Relaxed structures from a DFT study of S on Si's site in Si (Fd-3m)

They can include metastable forms and reference structures, such as a clean host or a free molecule. Learned potentials proposed many of the starting structures, and made any amorphous part.

A periodic cell (SSi255, charge +2), relaxed in DD-r2SCAN (8.5% exact exchange):
256
Lattice="-10.8755 10.8755 10.8755 10.8755 -10.8755 10.8755 10.8755 10.8755 -10.8755" pbc="T T T"
Si 9.515 9.516 -9.514
Si 8.156 10.876 -8.156
Si 6.797 9.518 -6.797
Si 12.232 9.514 -6.8
Si 6.798 14.95 -6.798
Si 8.154 8.155 -5.44
Si 13.592 8.155 -5.442
Si 5.441 10.875 -5.433
Si 10.874 10.874 -5.442
Si 9.516 4.079 -4.078
Si 14.955 4.084 -4.073
Si 6.797 6.798 -4.078
Si 12.235 6.796 -4.082
Si 4.078 9.518 -4.077
Si 9.514 9.517 -4.082
Si 6.802 12.236 -4.073
Si 4.077 14.95 -4.077
Si 5.434 2.716 -2.714
Si 16.31 2.721 -2.716
Si 8.153 5.435 -2.722
Si 13.589 5.444 -2.712
Si 10.867 8.149 -2.729
Si 5.435 8.155 -2.721
Si 2.718 10.876 -2.719
Si 8.163 10.87 -2.712
Si 5.439 13.592 -2.716
Si 2.724 16.32 -2.725
Si 1.359 4.08 -1.355
Si 6.797 4.079 -1.359
Si 12.235 4.074 -1.36
Si 4.079 6.792 -1.365
Si 9.512 6.794 -1.362
Si 1.361 9.516 -1.36
Si 6.792 9.517 -1.36
Si 12.233 9.515 -1.383
Si 4.076 12.236 -1.36
Si 4.079 1.361 -1.35
Si 1.357 20.39 -1.35
Si -0.002 0.002 0.005
Si 5.439 -0.001 0.005
Si 2.717 2.72 0.005
Si 8.154 2.717 -0.001
Si 13.592 2.714 -0.001
Si -0.002 5.44 0.003
Si 5.435 5.435 -0.001
Si 10.867 5.428 -0.008
Si 16.31 5.434 0.003
Si 8.146 8.149 -0.008
Si 2.718 8.153 -0.004
Si 13.558 8.153 -0.003
Si 10.872 10.84 -0.003
Si 0.004 10.877 -0.001
Si 5.432 10.874 -0.001
Si 2.719 13.599 -0.004
Si 8.152 13.592 0.003
Si 0.002 16.316 -0.001
Si 4.08 -1.361 1.362
Si 9.515 -1.357 1.359
Si 14.955 -1.357 1.358
Si 1.357 1.362 1.362
Si 6.797 1.36 1.361
Si 12.232 1.357 1.358
Si 17.673 1.358 1.359
Si 4.078 4.079 1.362
Si 9.514 4.074 1.36
Si 14.955 4.069 1.358
Si 1.361 6.797 1.359
Si 6.792 6.796 1.36
Si 12.233 6.773 1.359
Si -1.351 9.515 1.358
Si 4.075 9.514 1.358
Si 9.492 9.515 1.359
Si 1.362 12.237 1.358
Si 6.787 12.237 1.358
Si -1.356 14.955 1.36
Si 4.076 14.955 1.359
Si 1.358 17.672 1.362
Si 10.874 -2.714 2.721
Si 16.314 -2.714 2.718
Si 2.718 0 2.719
Si 8.156 0 2.719
Si 13.594 0 2.719
Si -0.005 2.723 2.72
Si 5.441 2.723 2.719
Si 10.874 2.714 2.718
Si 16.314 2.714 2.721
Si -2.726 5.444 2.724
Si 2.718 5.438 2.719
Si 8.163 5.444 2.714
Si 13.594 5.422 2.719
Si 0.004 8.155 2.721
Si 5.432 8.155 2.718
Si 10.872 8.154 2.684
Si -2.703 10.876 2.719
Si 2.718 10.876 2.719
Si 8.14 10.876 2.719
Si 0.004 13.596 2.718
Si 5.432 13.596 2.721
Si 2.718 16.313 2.719
Si -0.005 19.028 2.719
Si 9.514 -4.074 4.078
Si 14.955 -4.069 4.08
Si 6.797 -1.36 4.077
Si 12.232 -1.357 4.08
Si -1.361 1.36 4.077
Si 4.08 1.362 4.076
Si 9.515 1.358 4.079
Si 14.955 1.357 4.081
Si 1.358 4.079 4.077
Si 6.802 4.084 4.08
Si 12.233 4.069 4.08
Si -1.356 6.796 4.078
Si 4.076 6.797 4.079
Si 9.521 6.803 4.089
Si 14.954 6.774 4.08
Si -4.055 9.515 4.08
Si 1.362 9.514 4.081
Si 6.787 9.515 4.08
Si 12.194 9.476 4.119
Si -1.351 12.237 4.08
Si 4.075 12.237 4.081
Si 9.492 12.236 4.08
Si -4.085 14.948 4.089
Si 1.361 14.955 4.079
Si 6.792 14.955 4.078
Si -1.365 17.667 4.08
Si 5.435 -5.435 5.439
Si 10.867 -5.428 5.446
Si 16.31 -5.433 5.435
Si 8.154 -2.716 5.439
Si 13.592 -2.714 5.439
Si 5.439 0.002 5.433
Si 10.871 0.001 5.442
Si -2.717 2.717 5.439
Si 2.72 2.72 5.433
Si 8.159 2.721 5.436
Si 13.595 2.714 5.439
Si -5.43 5.428 5.446
Si 0.002 5.435 5.439
Si 5.439 5.44 5.436
Si 10.878 5.434 5.435
Si -2.71 8.149 5.446
Si 2.719 8.153 5.442
Si 8.152 8.16 5.435
Si -5.435 10.84 5.441
Si 0.004 10.874 5.439
Si 5.432 10.877 5.439
Si -2.715 13.592 5.435
Si 2.718 13.599 5.442
Si -0.002 16.311 5.436
Si 9.513 -6.794 6.8
Si 6.797 -4.079 6.797
Si 12.235 -4.074 6.799
Si 4.079 -1.361 6.788
Si 9.51 -1.36 6.803
Si 1.357 1.361 6.788
Si 6.798 1.359 6.793
Si 12.234 1.358 6.798
Si -1.36 4.079 6.797
Si 4.077 4.08 6.793
Si 9.515 4.078 6.798
Si -4.076 6.794 6.801
Si 1.358 6.792 6.803
Si 6.796 6.797 6.798
Si 12.224 6.803 6.792
Si -6.797 9.515 6.821
Si -1.356 9.517 6.799
Si 4.076 9.516 6.798
Si 9.521 9.505 6.792
Si -4.085 12.246 6.792
Si 1.361 12.236 6.798
Si 6.792 12.235 6.799
Si -6.787 14.948 6.792
Si 2.718 0 8.141
Si 5.445 2.727 8.147
Si 10.867 -8.148 8.167
Si 8.153 -5.434 8.16
Si 13.589 -5.444 8.15
Si 5.434 -2.716 8.153
Si 10.874 -2.716 8.159
Si 8.15 0.006 8.163
Si 0.002 2.716 8.153
Si 10.877 2.721 8.154
Si -2.716 5.435 8.16
Si 2.724 5.432 8.163
Si 8.159 5.441 8.154
Si -5.43 8.149 8.167
Si 0.002 8.155 8.159
Si 5.439 8.159 8.154
Si 10.878 8.16 8.161
Si -8.157 10.876 8.173
Si -2.726 10.87 8.15
Si 2.718 10.876 8.157
Si 8.162 10.881 8.151
Si -0.002 13.592 8.154
Si 9.514 -9.516 9.521
Si 6.797 -6.798 9.516
Si 4.089 -4.072 9.522
Si 9.516 -4.079 9.516
Si 6.791 -1.37 9.522
Si -1.354 1.371 9.522
Si 4.079 1.361 9.492
Si 9.52 1.359 9.515
Si -4.08 4.079 9.516
Si 1.348 4.073 9.522
Si 6.8 4.082 9.513
Si 12.233 4.084 9.511
Si -6.798 6.796 9.521
Si -1.36 6.798 9.516
Si 4.077 6.802 9.515
Si 9.515 6.797 9.517
Si -4.078 9.517 9.521
Si 1.358 9.518 9.516
Si 6.802 9.515 9.511
Si -1.365 12.236 9.511
Si 4.078 12.233 9.516
Si 8.154 -8.155 10.878
Si 8.16 -2.716 10.879
Si 5.441 0.036 10.872
Si 2.754 2.722 10.872
Si 8.166 2.727 10.868
Si -5.437 5.435 10.878
Si 0.002 5.442 10.878
Si 5.445 5.448 10.868
Si -8.156 8.155 10.881
Si -2.717 8.155 10.878
Si 2.72 8.162 10.874
Si 8.159 8.159 10.874
Si -0.005 10.875 10.872
Si 5.441 10.876 10.872
Si 9.51 -6.792 12.234
Si 6.791 -4.072 12.224
Si 4.119 -1.4 12.194
Si 1.318 1.4 12.194
Si 6.82 1.361 12.234
Si -1.354 4.073 12.224
Si 4.079 4.102 12.234
Si -4.073 6.792 12.234
Si 1.357 6.807 12.234
Si 6.798 6.802 12.236
Si 5.441 -2.722 13.63
S 2.718 0 13.595
Si -0.004 2.722 13.63
Si 5.441 2.722 13.559
Si -2.713 5.432 13.6
Si 8.15 5.432 13.589
Si 2.718 5.454 13.595
Si -5.434 8.153 13.595
Si 4.118 1.4 14.995
Si 1.358 4.102 14.955
Si -6.797 6.797 14.952
Si 2.754 -2.722 16.317
Si -0.004 0.036 16.317
Si -2.729 2.727 16.322
Si 2.683 2.722 16.317
Si 1.358 1.361 17.697

A periodic cell (SSi255, charge +1, net moment 1 μB), relaxed in DD-r2SCAN (8.5% exact exchange):
256
Lattice="-10.8755 10.8755 10.8755 10.8755 -10.8755 10.8755 10.8755 10.8755 -10.8755" pbc="T T T"
Si 9.515 9.516 -9.515
Si 10.873 8.155 -8.157
Si 8.156 10.876 -8.156
Si 9.513 6.795 -6.797
Si 6.797 9.517 -6.797
Si 12.234 9.515 -6.799
Si 8.154 8.155 -5.439
Si 13.593 8.156 -5.44
Si 5.439 10.875 -5.436
Si 10.874 10.874 -5.44
Si 9.514 4.077 -4.079
Si 14.953 4.081 -4.076
Si 6.796 6.796 -4.079
Si 12.234 6.796 -4.081
Si 4.078 9.517 -4.078
Si 9.514 9.516 -4.081
Si 6.799 12.235 -4.076
Si 4.078 14.951 -4.076
Si 16.311 2.72 -2.717
Si 8.153 5.435 -2.721
Si 13.591 5.44 -2.716
Si 5.435 8.155 -2.721
Si 10.869 8.151 -2.725
Si 2.718 10.876 -2.719
Si 8.158 10.872 -2.716
Si 5.439 13.593 -2.717
Si 2.722 16.316 -2.721
Si 4.078 1.36 -1.354
Si 9.513 1.359 -1.361
Si 14.953 1.359 -1.359
Si 1.359 4.08 -1.356
Si 6.796 4.077 -1.36
Si 12.234 4.075 -1.361
Si 4.078 6.795 -1.362
Si 9.513 6.795 -1.362
Si 1.36 9.516 -1.359
Si 6.794 9.516 -1.361
Si 12.232 9.514 -1.373
Si 4.077 12.235 -1.359
Si -0.001 0.001 0.003
Si 5.438 -0.001 0.003
Si 10.873 -0.001 -0.001
Si 16.315 0.001 -0.002
Si 2.717 2.72 0.003
Si 8.154 2.717 -0.001
Si 13.593 2.716 0
Si -0.002 5.44 0.002
Si 5.435 5.436 -0.001
Si 10.869 5.431 -0.005
Si 16.31 5.438 0.003
Si 2.718 8.155 -0.002
Si 8.149 8.151 -0.005
Si 13.57 8.153 -0.003
Si 0.002 10.877 0
Si 5.435 10.874 0
Si 10.871 10.852 -0.003
Si 2.719 13.596 -0.002
Si 8.156 13.591 0.003
Si 0.001 16.315 -0.001
Si 4.079 -1.36 1.361
Si 9.515 -1.359 1.36
Si 14.954 -1.358 1.359
Si 1.358 1.36 1.361
Si 6.797 1.359 1.36
Si 12.234 1.358 1.359
Si 17.672 1.359 1.36
Si 4.078 4.078 1.36
Si 9.514 4.075 1.36
Si 14.954 4.073 1.359
Si 1.36 6.797 1.36
Si 6.794 6.796 1.36
Si 12.232 6.783 1.358
Si -1.355 9.516 1.359
Si 4.076 9.515 1.359
Si 9.501 9.514 1.358
Si 1.361 12.236 1.359
Si 6.792 12.235 1.359
Si -1.357 14.956 1.36
Si 4.077 14.954 1.36
Si 1.359 17.673 1.36
Si 5.439 -2.721 2.72
Si 10.874 -2.716 2.721
Si 16.313 -2.716 2.718
Si 2.718 0 2.719
Si 8.156 0 2.719
Si 13.594 0 2.719
Si -0.002 2.721 2.72
Si 5.439 2.721 2.719
Si 10.874 2.716 2.718
Si 16.313 2.716 2.721
Si -2.722 5.44 2.723
Si 2.718 5.438 2.719
Si 8.159 5.44 2.716
Si 13.594 5.43 2.719
Si 0.002 8.156 2.721
Si 5.435 8.156 2.718
Si 10.872 8.154 2.695
Si -2.711 10.876 2.719
Si 2.718 10.876 2.719
Si 8.148 10.876 2.719
Si 0.002 13.595 2.718
Si 5.435 13.595 2.721
Si 2.718 16.313 2.719
Si 4.078 -4.078 4.078
Si 9.514 -4.075 4.079
Si 14.954 -4.073 4.079
Si 6.797 -1.359 4.078
Si 12.233 -1.358 4.08
Si -1.36 1.359 4.078
Si 4.079 1.36 4.077
Si 9.515 1.359 4.079
Si 14.954 1.358 4.08
Si -4.077 4.075 4.079
Si 1.359 4.078 4.078
Si 6.799 4.081 4.079
Si 12.234 4.073 4.079
Si -1.357 6.796 4.079
Si 4.077 6.797 4.079
Si 9.52 6.801 4.083
Si 14.956 6.783 4.081
Si -4.065 9.514 4.081
Si 1.361 9.515 4.08
Si 6.792 9.516 4.079
Si 12.182 9.464 4.131
Si -1.355 12.236 4.079
Si 4.076 12.236 4.08
Si 9.501 12.237 4.081
Si -4.083 14.95 4.083
Si 1.36 14.954 4.079
Si 5.435 -5.436 5.44
Si 10.869 -5.431 5.444
Si 8.154 -2.717 5.44
Si 13.592 -2.716 5.439
Si 5.438 0.001 5.436
Si 10.873 0.001 5.44
Si -2.717 2.717 5.44
Si 2.72 2.72 5.436
Si 8.158 2.72 5.436
Si 13.595 2.716 5.439
Si -5.433 5.431 5.444
Si 0.001 5.436 5.44
Si 5.439 5.44 5.436
Si 10.878 5.438 5.435
Si -2.713 8.151 5.444
Si 2.719 8.155 5.44
Si 8.156 8.16 5.435
Si -5.435 10.852 5.442
Si 0.002 10.874 5.439
Si 5.435 10.877 5.439
Si -2.719 13.591 5.435
Si 2.718 13.596 5.44
Si -0.002 16.311 5.436
Si 9.513 -6.795 6.8
Si 6.796 -4.077 6.799
Si 12.234 -4.075 6.799
Si 4.078 -1.36 6.793
Si 9.513 -1.359 6.8
Si 1.358 1.36 6.793
Si 6.798 1.36 6.795
Si 12.234 1.359 6.798
Si -1.359 4.077 6.799
Si 4.078 4.08 6.795
Si 9.517 4.079 6.796
Si -4.077 6.795 6.8
Si 1.359 6.795 6.8
Si 6.798 6.798 6.796
Si 12.23 6.801 6.794
Si -6.796 9.514 6.812
Si -1.357 9.516 6.799
Si 4.077 9.516 6.798
Si 9.52 9.512 6.793
Si -4.083 12.239 6.794
Si 1.36 12.235 6.798
Si 6.794 12.235 6.799
Si -6.794 14.95 6.794
Si 2.718 0 8.149
Si 10.869 -8.151 8.164
Si 8.153 -5.435 8.16
Si 13.591 -5.44 8.155
Si 5.434 -2.716 8.157
Si 10.873 -2.717 8.159
Si 8.154 0.003 8.16
Si 0.002 2.716 8.157
Si 5.443 2.724 8.15
Si 10.877 2.72 8.155
Si -2.717 5.435 8.16
Si 2.722 5.435 8.159
Si 8.159 5.441 8.154
Si -5.433 8.151 8.164
Si 0.001 8.155 8.159
Si 5.439 8.158 8.155
Si 10.878 8.16 8.157
Si -8.157 10.876 8.165
Si -2.722 10.872 8.155
Si 2.718 10.876 8.157
Si 8.159 10.879 8.154
Si -5.441 13.591 8.157
Si -0.002 13.593 8.155
Si 9.514 -9.516 9.519
Si 6.796 -6.796 9.518
Si 4.082 -4.074 9.52
Si 9.514 -4.077 9.518
Si 6.793 -1.363 9.521
Si -1.356 1.363 9.52
Si 4.08 1.362 9.502
Si 9.518 1.36 9.515
Si -4.078 4.077 9.518
Si 1.355 4.074 9.52
Si 6.799 4.081 9.514
Si 12.234 4.081 9.514
Si -6.798 6.796 9.519
Si -1.359 6.796 9.518
Si 4.078 6.8 9.515
Si 9.517 6.798 9.515
Si -9.517 9.516 9.521
Si -4.077 9.516 9.519
Si 1.359 9.517 9.516
Si 6.799 9.516 9.514
Si 8.154 -8.155 10.878
Si 8.156 -2.716 10.879
Si 5.44 0.024 10.873
Si 2.742 2.722 10.872
Si 8.163 2.724 10.87
Si -5.437 5.436 10.878
Si 0.002 5.438 10.879
Si 5.443 5.445 10.87
Si -8.156 8.156 10.878
Si -2.717 8.155 10.878
Si 2.72 8.159 10.875
Si 8.158 8.158 10.874
Si 9.513 -6.795 12.235
Si 6.793 -4.075 12.231
Si 4.131 -1.413 12.182
Si 1.304 1.414 12.181
Si 6.811 1.362 12.233
Si -1.356 4.075 12.231
Si 4.08 4.093 12.233
Si -4.077 6.795 12.235
Si 1.358 6.802 12.235
Si 6.798 6.8 12.235
Si 5.441 -2.723 13.619
S 2.718 -0.001 13.595
Si -0.004 2.723 13.619
Si 5.44 2.722 13.571
Si -2.717 5.435 13.598
Si 2.718 5.446 13.595
Si 8.153 5.435 13.591
Si 4.131 1.412 15.008
Si -4.082 4.08 14.954
Si 1.357 4.093 14.956
Si 2.742 -2.722 16.317
Si -0.004 0.024 16.317
Si -2.726 2.724 16.319
Si 2.694 2.722 16.317
Si 5.434 5.438 16.311
Si 1.357 1.362 17.687

A periodic cell (SSi255), relaxed in DD-r2SCAN (8.5% exact exchange):
256
Lattice="-10.8755 10.8755 10.8755 10.8755 -10.8755 10.8755 10.8755 10.8755 -10.8755" pbc="T T T"
Si 9.516 9.517 -9.517
Si 10.875 8.157 -8.157
Si 8.156 10.875 -8.156
Si 9.515 6.797 -6.798
Si 6.796 9.516 -6.797
Si 8.154 8.155 -5.439
Si 5.437 10.875 -5.437
Si 14.952 4.079 -4.078
Si 6.793 6.794 -4.081
Si 12.233 6.795 -4.08
Si 4.077 9.515 -4.079
Si 9.513 9.515 -4.08
Si 6.797 12.234 -4.078
Si 4.079 14.952 -4.076
Si 16.311 2.721 -2.717
Si 8.153 5.435 -2.722
Si 13.592 5.438 -2.719
Si 5.436 8.155 -2.72
Si 10.871 8.153 -2.723
Si 2.718 10.875 -2.719
Si 8.156 10.873 -2.719
Si 5.439 13.593 -2.717
Si 2.721 16.313 -2.719
Si 4.077 1.358 -1.358
Si 9.515 1.358 -1.36
Si 14.953 1.36 -1.359
Si 1.357 4.081 -1.357
Si 6.794 4.075 -1.363
Si 12.233 4.076 -1.361
Si 4.076 6.797 -1.36
Si 9.513 6.795 -1.361
Si 1.358 9.517 -1.359
Si 6.795 9.515 -1.362
Si 12.23 9.512 -1.365
Si 4.078 12.234 -1.359
Si 1.36 14.954 -1.36
Si -0.001 0.002 0
Si 5.437 -0.002 0.001
Si 10.875 -0.001 0
Si 16.313 0.001 0
Si 2.717 2.719 0
Si 8.154 2.718 -0.002
Si 13.592 2.719 0
Si -0.003 5.44 0.002
Si 5.436 5.436 -0.002
Si 10.871 5.434 -0.003
Si 2.718 8.157 0
Si 8.152 8.153 -0.003
Si 13.579 8.155 -0.002
Si 0 10.877 0
Si 5.437 10.874 0
Si 10.873 10.861 -0.002
Si 2.719 13.595 0
Si 0.001 16.315 -0.002
Si 4.078 -1.36 1.361
Si 9.516 -1.36 1.36
Si 14.953 -1.358 1.36
Si 1.359 1.36 1.361
Si 6.796 1.359 1.359
Si 12.234 1.358 1.36
Si 17.672 1.36 1.36
Si -1.36 4.079 1.361
Si 4.077 4.078 1.359
Si 9.513 4.076 1.358
Si 14.952 4.078 1.361
Si 1.358 6.798 1.36
Si 6.795 6.795 1.358
Si 12.23 6.792 1.356
Si -1.359 9.517 1.36
Si 4.076 9.516 1.36
Si 9.51 9.512 1.355
Si 1.36 12.235 1.359
Si 6.796 12.234 1.361
Si -1.358 14.956 1.358
Si 4.078 14.953 1.36
Si 1.359 17.673 1.359
Si 5.437 -2.719 2.72
Si 10.875 -2.719 2.721
Si 16.313 -2.719 2.718
Si 2.718 0 2.719
Si 8.156 0 2.719
Si 13.594 0 2.719
Si -0.001 2.719 2.72
Si 5.437 2.719 2.718
Si 10.875 2.719 2.718
Si 16.313 2.719 2.721
Si -2.719 5.438 2.721
Si 2.718 5.438 2.719
Si 8.156 5.438 2.717
Si 13.594 5.438 2.719
Si 0 8.157 2.721
Si 5.437 8.157 2.717
Si 10.873 8.155 2.704
Si -2.719 10.875 2.719
Si 2.718 10.876 2.719
Si 8.156 10.875 2.719
Si 0 13.594 2.718
Si 5.437 13.594 2.721
Si 2.718 16.314 2.719
Si 4.077 -4.078 4.079
Si 9.513 -4.076 4.08
Si 14.952 -4.077 4.078
Si 1.359 -1.36 4.077
Si 6.796 -1.359 4.079
Si 12.234 -1.358 4.079
Si -1.359 1.359 4.079
Si 4.078 1.36 4.077
Si 9.516 1.36 4.078
Si 14.953 1.358 4.079
Si -4.077 4.076 4.08
Si 1.36 4.078 4.079
Si 6.797 4.079 4.077
Si 12.235 4.078 4.078
Si -1.358 6.795 4.08
Si 4.078 6.798 4.078
Si 9.52 6.802 4.077
Si -4.073 9.512 4.083
Si 1.36 9.516 4.079
Si 6.796 9.517 4.078
Si 12.173 9.454 4.141
Si -1.359 12.234 4.078
Si 4.076 12.235 4.079
Si 1.358 14.953 4.078
Si 5.436 -5.436 5.44
Si 10.871 -5.434 5.442
Si 2.717 -2.719 5.438
Si 8.154 -2.717 5.44
Si 13.592 -2.719 5.438
Si 0 -0.002 5.438
Si 5.437 0.002 5.438
Si 10.875 0.001 5.438
Si -2.717 2.717 5.44
Si 2.72 2.719 5.438
Si 8.158 2.721 5.437
Si 13.595 2.719 5.438
Si -5.435 5.434 5.442
Si 0.001 5.436 5.44
Si 5.439 5.44 5.437
Si 10.879 5.442 5.434
Si -2.715 8.153 5.442
Si 2.719 8.157 5.438
Si 8.16 8.16 5.434
Si -5.437 10.86 5.44
Si 0 10.874 5.438
Si 5.437 10.877 5.438
Si -2.723 13.59 5.434
Si 2.717 13.595 5.438
Si -0.003 16.311 5.437
Si 9.513 -6.795 6.8
Si 6.794 -4.075 6.801
Si 12.233 -4.076 6.8
Si 4.077 -1.359 6.797
Si 9.515 -1.358 6.798
Si 1.36 1.358 6.797
Si 6.799 1.361 6.795
Si 12.235 1.36 6.797
Si -1.357 4.075 6.801
Si 4.079 4.081 6.795
Si 9.518 4.082 6.795
Si -4.077 6.795 6.799
Si 1.361 6.797 6.798
Si 6.8 6.8 6.795
Si 12.236 6.801 6.793
Si -6.794 9.512 6.803
Si -1.358 9.515 6.8
Si 4.078 9.517 6.797
Si 9.52 9.518 6.793
Si -4.084 12.233 6.793
Si 1.358 12.234 6.797
Si 6.794 12.237 6.8
Si -1.364 14.951 6.795
Si 10.871 -8.153 8.161
Si 8.153 -5.435 8.16
Si 13.592 -5.438 8.157
Si 5.433 -2.715 8.161
Si 10.873 -2.717 8.159
Si 2.718 0 8.157
Si 8.156 0.003 8.157
Si 0.003 2.715 8.161
Si 5.441 2.723 8.153
Si 10.876 2.721 8.155
Si -2.717 5.435 8.16
Si 2.721 5.438 8.157
Si 8.159 5.441 8.154
Si -5.435 8.153 8.161
Si 0.001 8.155 8.159
Si 5.439 8.158 8.155
Si 10.879 8.16 8.153
Si -8.157 10.875 8.157
Si -2.72 10.873 8.157
Si 2.718 10.875 8.157
Si 8.156 10.878 8.157
Si -5.442 13.591 8.153
Si -0.003 13.593 8.155
Si 9.513 -9.515 9.518
Si 6.794 -6.794 9.519
Si 4.076 -4.074 9.521
Si 9.512 -4.075 9.519
Si 6.792 -1.358 9.521
Si -1.356 1.358 9.521
Si 4.082 1.363 9.511
Si 9.517 1.361 9.514
Si -4.075 4.075 9.519
Si 1.361 4.074 9.521
Si 6.799 4.08 9.514
Si -6.796 6.795 9.519
Si -1.357 6.794 9.519
Si 4.079 6.799 9.514
Si 9.518 6.8 9.513
Si -9.516 9.517 9.517
Si -4.077 9.515 9.518
Si 1.359 9.516 9.517
Si 6.797 9.518 9.516
Si 8.154 -8.155 10.877
Si 5.433 -5.434 10.88
Si 8.152 -2.715 10.88
Si 5.439 0.015 10.874
Si -2.716 2.715 10.88
Si 2.734 2.721 10.874
Si 8.16 2.723 10.872
Si -5.436 5.436 10.877
Si 0.003 5.434 10.88
Si 5.441 5.442 10.872
Si -8.156 8.157 10.876
Si -2.718 8.155 10.877
Si 2.72 8.157 10.876
Si 8.158 8.158 10.874
Si 6.792 -4.074 12.237
Si 4.14 -1.422 12.173
Si 1.296 1.422 12.173
Si 6.802 1.363 12.231
Si -1.356 4.074 12.237
Si 4.082 4.084 12.231
Si -4.078 6.797 12.237
Si 1.36 6.798 12.236
Si 6.799 6.799 12.234
Si 5.439 -2.721 13.61
S 2.718 0 13.595
Si -0.003 2.721 13.61
Si 5.439 2.721 13.579
Si -2.719 5.438 13.597
Si 2.718 5.438 13.595
Si 8.156 5.438 13.592
Si 4.082 -4.084 14.958
Si -1.366 1.364 14.958
Si 4.14 1.422 15.017
Si -4.081 4.081 14.956
Si 1.355 4.084 14.958
Si 6.792 4.074 14.952
Si 2.733 -2.721 16.316
Si -0.002 0.015 16.315
Si -2.724 2.723 16.317
Si 2.703 2.721 16.315
Si 5.433 5.434 16.31
Si 1.355 1.364 17.679
Si 4.076 4.074 17.668
